Relaxed surfaces of ZrHf2LiSe6 (P-31m)

Miller indices refer to the conventional cell with roughly a = 6.5 Å, c = 6.4 Å. A slab's termination, or an adsorbate's site, needn't be the most stable one. Unless it was free, the lattice is the bulk crystal's, which may come from another functional.

A (0001) slab with O added as an adsorbate (8 Hf, 4 Li, 1 O, 24 Se and 4 Zr atoms), relaxed in RPBE with the first 21 atoms held:
41
Lattice="6.5583 0 0 0 11.3593 0 0 0 28.9106" pbc="T T F"
Li 0.012 0 6.81
Se 4.374 0 8.116
Se 1.115 1.901 8.111
Se 4.387 3.745 8.084
Se 1.045 5.68 8.077
Se 4.387 7.614 8.084
Se 1.115 9.458 8.111
Zr 3.266 5.68 9.628
Hf 3.306 1.913 9.731
Hf 6.541 3.808 9.701
Hf 6.541 7.552 9.701
Hf 3.306 9.446 9.731
Zr 0.021 0 9.83
Se 2.178 3.787 11.308
Se 5.458 5.68 11.316
Se 2.178 7.572 11.308
Se 2.246 0 11.361
Se 5.464 1.931 11.368
Se 5.464 9.429 11.368
Li 3.279 5.68 13.132
Li 0 0 13.279
Se 1.084 1.836 14.866
Se 4.536 7.549 14.985
Se 1.161 5.543 15.121
Se 1.204 9.54 15.096
Se 4.486 0.108 15.196
Se 4.476 3.649 15.213
Zr 3.413 5.642 16.576
Hf 0.15 7.619 16.591
Hf 3.471 9.505 16.59
Zr 0.193 0.213 16.931
Hf 3.127 1.88 16.901
Hf 0.155 3.571 16.906
O 1.19 1.94 17.601
Se 5.667 5.719 18.245
Se 2.297 7.607 18.171
Se 5.62 9.391 18.235
Se 2.452 11 18.405
Se 5.177 1.898 18.499
Se 2.422 4.144 18.494
Li 3.616 6.051 19.64

A (0001) slab with O added as an adsorbate (8 Hf, 4 Li, 1 O, 24 Se and 4 Zr atoms), relaxed in RPBE with the first 21 atoms held:
41
Lattice="6.5583 0 0 0 11.3593 0 0 0 28.9106" pbc="T T F"
Li 0.012 0 6.81
Se 4.374 0 8.116
Se 1.115 1.901 8.111
Se 4.387 3.745 8.084
Se 1.045 5.68 8.077
Se 4.387 7.614 8.084
Se 1.115 9.458 8.111
Zr 3.266 5.68 9.628
Hf 3.306 1.913 9.731
Hf 6.541 3.808 9.701
Hf 6.541 7.552 9.701
Hf 3.306 9.446 9.731
Zr 0.021 0 9.83
Se 2.178 3.787 11.308
Se 5.458 5.68 11.316
Se 2.178 7.572 11.308
Se 2.246 0 11.361
Se 5.464 1.931 11.368
Se 5.464 9.429 11.368
Li 3.279 5.68 13.132
Li 0 0 13.279
Se 1.082 1.912 14.921
Se 4.424 3.811 14.865
Se 1.042 5.721 15.043
Se 4.34 7.656 15.176
Se 4.698 11.14 15.225
Se 1.126 9.378 15.32
Hf 3.448 1.782 16.351
Hf 0.078 3.669 16.509
Zr 3.288 5.686 16.517
Hf 6.47 7.555 16.788
O 2.387 0.273 17.048
Hf 3.136 9.665 17.135
Zr 0.327 11.263 17.18
Se 2.21 3.581 18.101
Se 5.413 1.943 18.211
Se 5.437 5.514 18.225
Se 2.123 7.273 18.351
Se 5.383 9.279 18.488
Se 1.695 10.29 19.311
Li 3.26 5.357 19.58

A (0001) slab (8 Hf, 4 Li, 24 Se and 4 Zr atoms), relaxed in RPBE with the first 21 atoms held:
40
Lattice="6.5583 0 0 0 11.3593 0 0 0 28.9106" pbc="T T F"
Li 0.012 0 6.81
Se 4.374 0 8.116
Se 1.115 1.901 8.111
Se 4.387 3.745 8.084
Se 1.045 5.68 8.077
Se 4.387 7.614 8.084
Se 1.115 9.458 8.111
Zr 3.266 5.68 9.628
Hf 3.306 1.913 9.731
Hf 6.541 3.808 9.701
Hf 6.541 7.552 9.701
Hf 3.306 9.446 9.731
Zr 0.021 0 9.83
Se 2.178 3.787 11.308
Se 5.458 5.68 11.316
Se 2.178 7.572 11.308
Se 2.246 0 11.361
Se 5.464 1.931 11.368
Se 5.464 9.429 11.368
Li 3.279 5.68 13.132
Li 0 0 13.279
Se 4.386 3.753 15.036
Se 1.047 5.685 15.04
Se 4.386 7.617 15.036
Se 4.393 0.005 15.089
Se 1.114 1.896 15.098
Se 1.114 9.474 15.098
Zr 3.273 5.685 16.572
Hf 3.31 1.877 16.704
Hf 6.545 3.773 16.671
Hf 6.545 7.597 16.672
Hf 3.31 9.493 16.704
Zr 0.026 0.006 16.78
Se 2.248 0.005 18.329
Se 5.464 1.941 18.32
Se 2.178 3.785 18.292
Se 5.478 5.685 18.289
Se 2.178 7.584 18.292
Se 5.465 9.429 18.32
Li 3.28 5.683 19.591
